Relaxed surfaces of CaMg2F6 (P42/mnm)

Miller indices refer to the conventional cell with roughly a = 4.9 Å, c = 9.5 Å. A slab's termination, or an adsorbate's site, needn't be the most stable one. Unless it was free, the lattice is the bulk crystal's, which may come from another functional.

A (110) slab (6 Ca, 36 F and 12 Mg atoms), relaxed in r2SCAN:
54
Lattice="6.8176 0 0 0 9.5849 0 0 0 24.6573" pbc="T T F"
F 0 3.041 7.576
F 0 6.544 7.576
F 0 0 7.683
Ca 3.409 0 8.832
Mg 0 1.59 8.791
F 2.088 1.792 8.79
F 4.73 1.792 8.79
Ca 0 4.792 8.806
F 2.088 7.793 8.79
F 4.73 7.793 8.79
Mg 0 7.995 8.791
F 2.227 4.792 8.945
F 4.591 4.792 8.945
Mg 3.409 3.212 9.083
Mg 3.409 6.373 9.083
F 0 0 10.112
F 0 3.005 10.328
F 0 6.58 10.328
F 3.409 3.021 10.975
F 3.409 6.564 10.975
F 3.409 0 11.06
Ca 0 0 12.329
Mg 3.409 1.564 12.329
F 1.429 1.732 12.329
F 5.388 1.732 12.329
Mg 0 3.178 12.329
F 1.218 4.792 12.329
Ca 3.409 4.792 12.329
F 5.599 4.792 12.329
Mg 0 6.407 12.329
F 1.429 7.853 12.329
F 5.388 7.853 12.329
Mg 3.409 8.021 12.329
F 3.409 0 13.597
F 3.409 3.021 13.683
F 3.409 6.564 13.683
F 0 3.005 14.33
F 0 6.58 14.33
F 0 0 14.545
Mg 3.409 3.212 15.574
Mg 3.409 6.373 15.574
F 2.227 4.792 15.712
F 4.591 4.792 15.712
Ca 3.409 0 15.825
Mg 0 1.59 15.866
F 2.088 1.792 15.867
F 4.73 1.792 15.867
Ca 0 4.792 15.851
F 2.088 7.793 15.867
F 4.73 7.793 15.867
Mg 0 7.995 15.866
F 0 0 16.975
F 0 3.041 17.082
F 0 6.544 17.082

A (100) slab (6 Ca, 36 F and 12 Mg atoms), relaxed in r2SCAN:
54
Lattice="4.8207 0 0 0 9.5849 0 0 0 29.0657" pbc="T T F"
F 0.627 1.806 7.451
F 0.627 7.779 7.451
F 1.01 4.792 7.785
Ca 4.742 0 8.403
Mg 0.168 3.25 8.57
Mg 0.168 6.335 8.57
F 3.921 4.792 9.284
F 3.744 1.813 9.425
F 3.744 7.772 9.425
F 1.519 0 9.987
F 1.407 3.048 10.041
F 1.407 6.537 10.041
Mg 2.424 1.592 10.902
Mg 2.424 7.993 10.902
Ca 2.499 4.792 10.951
F 3.311 0 11.703
F 3.472 3.011 11.902
F 3.472 6.574 11.902
F 1.053 1.724 12.362
F 1.053 7.861 12.362
F 0.909 4.792 12.488
Ca 0.006 0 13.33
Mg 0.04 3.182 13.326
Mg 0.04 6.403 13.326
F 3.968 4.792 14.156
F 3.84 1.755 14.315
F 3.84 7.83 14.315
F 1.43 3.038 14.751
F 1.43 6.547 14.751
F 1.557 0 14.91
Mg 2.45 1.611 15.739
Ca 2.417 4.792 15.736
Mg 2.45 7.974 15.739
F 3.32 0 16.578
F 3.464 3.068 16.704
F 3.464 6.517 16.704
F 1.062 1.782 17.163
F 1.062 7.803 17.163
F 0.901 4.792 17.362
Ca 0.089 0 18.115
Mg 0.014 3.2 18.164
Mg 0.014 6.385 18.164
F 3.817 1.745 19.024
F 3.817 7.84 19.024
F 3.93 4.792 19.079
F 1.334 2.98 19.641
F 1.334 6.605 19.641
F 1.511 0 19.781
Mg 2.579 1.542 20.496
Mg 2.579 8.043 20.496
Ca 2.332 4.792 20.662
F 3.42 0 21.281
F 3.038 2.987 21.615
F 3.038 6.598 21.615

A (103) slab (8 Ca, 48 F and 16 Mg atoms), relaxed in r2SCAN:
72
Lattice="4.8207 0 0 0 17.3501 0 0 0 24.8305" pbc="T T F"
F 4.203 1.928 7.641
F 3.546 7.53 7.59
F 3.028 10.603 7.641
F 3.685 16.205 7.59
F 3.429 4.705 7.925
F 3.802 13.38 7.925
Ca 2.591 0.586 8.311
Ca 4.64 9.261 8.311
Mg 2.505 6.261 8.538
Mg 4.726 14.936 8.538
Mg 4.76 3.468 8.58
Mg 2.472 12.143 8.58
F 0.971 5.134 9.03
F 1.439 13.809 9.03
F 1.546 2.432 9.262
F 1.403 7.915 9.26
F 0.864 11.107 9.262
F 1.008 16.59 9.26
F 3.93 3.441 10.347
F 3.187 6.54 10.34
F 3.301 12.116 10.347
F 4.045 15.215 10.34
F 3.433 0.73 10.381
F 3.798 9.405 10.381
Mg 2.427 2.371 11.076
Ca 0.04 5.335 11.112
Mg 2.332 8.192 11.051
Mg 4.804 11.046 11.076
Ca 2.37 14.011 11.112
Mg 0.079 16.867 11.051
F 0.98 1.168 11.701
F 1.43 9.843 11.701
F 1.637 4.055 11.887
F 0.773 12.73 11.887
F 0.951 7.129 12.038
F 1.459 15.805 12.038
F 3.361 8.117 12.793
F 3.87 16.793 12.793
F 3.183 2.517 12.944
F 4.048 11.192 12.944
F 3.84 5.404 13.13
F 3.391 14.079 13.13
Ca 4.78 1.236 13.719
Ca 2.451 9.911 13.719
Mg 2.393 4.201 13.755
Mg 4.742 7.055 13.78
Mg 0.017 12.876 13.755
Mg 2.489 15.73 13.78
F 1.388 5.842 14.449
F 1.023 14.517 14.449
F 1.634 0.032 14.491
F 0.891 3.131 14.483
F 0.776 8.707 14.491
F 1.52 11.806 14.483
F 3.275 4.139 15.568
F 3.813 7.332 15.571
F 3.956 12.815 15.568
F 3.418 16.007 15.571
F 3.85 1.438 15.801
F 3.381 10.113 15.801
Mg 2.315 0.311 16.293
Mg 0.061 3.104 16.251
Mg 0.095 8.986 16.293
Mg 2.349 11.779 16.251
Ca 2.23 5.986 16.519
Ca 0.18 14.661 16.519
F 1.391 1.867 16.906
F 1.019 10.542 16.906
F 0.618 4.644 17.189
F 1.135 7.717 17.24
F 1.793 13.319 17.189
F 1.275 16.392 17.24

A (102) slab (6 Ca, 36 F and 12 Mg atoms), relaxed in r2SCAN:
54
Lattice="4.8207 0 0 0 13.5952 0 0 0 25.7089" pbc="T T F"
F 3.238 11.319 7.513
F 1.893 0.868 8.08
F 3.455 8.156 8.101
Mg 2.409 12.727 8.383
Ca 4.593 9.924 8.555
F 3.367 5.478 9.076
F 0.854 11.896 9.094
F 4.313 2.761 9.392
Mg 2.482 7.129 9.359
F 1.424 8.935 9.714
F 3.394 13.277 9.913
Ca 2.409 1.82 10.028
Mg 4.742 4.48 9.984
F 0.897 6.236 10.048
F 3.752 10.63 10.488
F 1.536 3.728 10.892
Mg 0.018 12.386 10.867
F 3.233 7.818 11.024
F 0.902 0.575 11.235
Mg 2.341 9.549 11.422
F 3.915 4.794 11.716
F 1.417 11.28 11.696
Ca 0.037 6.752 12.104
F 3.357 2.142 12.183
F 0.965 8.716 12.591
F 4.103 12.891 12.625
Mg 2.451 3.857 12.702
Mg 0.041 1.151 13.007
F 1.692 5.713 13.084
F 3.376 9.887 13.118
F 0.947 2.866 13.525
Ca 2.447 11.851 13.605
F 1.505 0.214 13.993
F 3.828 7.323 14.013
Mg 4.751 9.054 14.287
F 3.312 4.433 14.474
F 0.823 10.785 14.685
F 3.946 1.28 14.817
Mg 2.428 6.217 14.842
F 1.342 7.974 15.221
Mg 2.332 0.528 15.725
Ca 4.819 3.188 15.681
F 3.308 12.367 15.661
F 0.984 5.326 15.796
F 3.834 9.669 15.995
F 1.903 2.248 16.317
Mg 0.072 11.474 16.35
F 3.265 6.707 16.615
F 0.957 13.125 16.633
Ca 2.183 8.679 17.154
Mg 4.819 5.876 17.326
F 4.303 4.14 17.629
F 1.045 10.447 17.608
F 0.827 7.285 18.196
